Relaxed crystal structures

CdS2O7 (C2), relaxed in r2SCAN:
{"group": "C2", "cell": {"a": 6.903, "b": 8.475, "c": 4.876, "beta": 101.21}, "sites": [["Cd", "2a", 0, 0.354, 0], ["S", "4c", 0.1903, 0.0049, 0.4159], ["O", "2b", 0, 0.9157, 0.5], ["O", "4c", 0.1225, 0.1542, 0.2911], ["O", "4c", 0.2458, 0.8903, 0.2253], ["O", "4c", 0.3295, 0.0234, 0.6779]]}

BaCdGeS4 (I-4), relaxed in r2SCAN:
{"group": "I-4", "cell": {"a": 6.827, "c": 8.064}, "sites": [["Ge", "2a", 0, 0, 0], ["Ba", "2b", 0, 0, 0.5], ["Cd", "2c", 0, 0.5, 0.25], ["S", "8g", 0.186, 0.1923, 0.1567]]}

CdPt3S4 (Pmmm), relaxed in r2SCAN:
{"group": "Pmmm", "cell": {"a": 7.502, "b": 3.495, "c": 6.276}, "sites": [["Cd", "1a", 0, 0, 0], ["Pt", "1b", 0.5, 0, 0], ["Pt", "2l", 0.2864, 0.5, 0.5], ["S", "4w", 0.2766, 0, 0.2557]]}
